Relaxed crystal structures

Mn (I-43m), relaxed in r2SCAN:
{"group": "I-43m", "cell": {"a": 9.396}, "sites": [["Mn", "2a", 0, 0, 0], ["Mn", "8c", 0.1697, 0.1697, 0.1697], ["Mn", "24g", 0.0966, 0.0966, 0.7104], ["Mn", "24g", 0.1417, 0.1417, 0.4574]]}

BaLa2Mn6Si6 (I4/mmm), relaxed in r2SCAN:
{"group": "I4/mmm", "cell": {"a": 4.227, "c": 32.747}, "sites": [["Ba", "2a", 0, 0, 0], ["La", "4e", 0, 0, 0.3304], ["Mn", "4d", 0, 0.5, 0.25], ["Mn", "8g", 0, 0.5, 0.091], ["Si", "4e", 0, 0, 0.1329], ["Si", "4e", 0, 0, 0.2082], ["Si", "4e", 0, 0, 0.449]]}

TiMn2Al5 (P4/mmm), relaxed in r2SCAN:
{"group": "P4/mmm", "cell": {"a": 2.785, "c": 15.418}, "sites": [["Ti", "1a", 0, 0, 0], ["Al", "2h", 0.5, 0.5, 0.1319], ["Mn", "2g", 0, 0, 0.2495], ["Al", "2h", 0.5, 0.5, 0.365], ["Al", "1b", 0, 0, 0.5]]}
